Relaxed point defects in Mg2SeS (Pmmn)

Each is one defect in a periodic cell, named by the atoms that it adds and removes. Nearby atoms may have rearranged, and its site needn't be the most stable one. Unless it was free, the lattice is the bulk crystal's, which may come from another functional.

Li in place of one Mg atom (LiMg23S12Se12, charge +1), loosely relaxed in r2SCAN:
48
Lattice="-3.7452 -6.2793 6.4954 -3.7452 6.2793 6.4954 -7.4905 0 -6.4954" pbc="T T T"
Li -6.338 0.033 -5.186
S -8.021 0.854 -3.63
S -6.909 -0.894 -2.945
Mg -8.587 -3.133 -1.679
Mg -4.699 0.094 -1.717
Mg -8.382 3.2 -1.529
Mg -8.6 -0.011 -1.343
Se -10.32 -4.706 -0.592
Se -10.339 1.581 -0.54
Se -6.547 1.614 -0.474
Se -4.718 -1.565 0.485
Se -8.427 -1.576 0.612
Se -8.406 4.724 0.559
Mg -10.352 3.205 1.579
Mg -10.176 -3.257 1.687
Mg -6.511 -3.14 1.724
Mg -2.768 -0.093 1.669
Mg -10.343 0.007 1.742
Mg -6.537 0.046 1.72
Mg -6.577 3.164 1.687
S -8.314 -4.627 2.747
S -12.151 1.616 2.728
S -8.473 1.648 2.748
S -4.621 1.569 2.724
S -10.326 -1.617 3.77
S -2.88 -1.594 3.784
S -6.547 -1.542 3.777
S -6.621 4.715 3.766
Mg -8.405 -3.089 4.806
Mg -4.687 -3.146 4.799
Mg -4.685 -0.061 4.8
Mg -12.171 0.003 4.811
Mg -8.462 -0.004 4.774
Mg -4.713 3.136 4.783
Mg -8.207 3.049 4.913
Se -10.306 1.691 5.867
Se -6.53 -4.703 6.012
Se -6.514 1.469 5.964
Se -4.735 4.627 6.944
Se -8.491 -1.481 7.024
Se -4.68 -1.681 7.131
Mg -6.785 -3.042 8.077
Mg -6.536 0.005 8.226
Mg -10.338 0.07 8.191
Mg -6.558 3.093 8.157
S -8.416 1.553 9.218
S -6.523 -1.65 10.242
Mg -8.424 -0.037 11.312
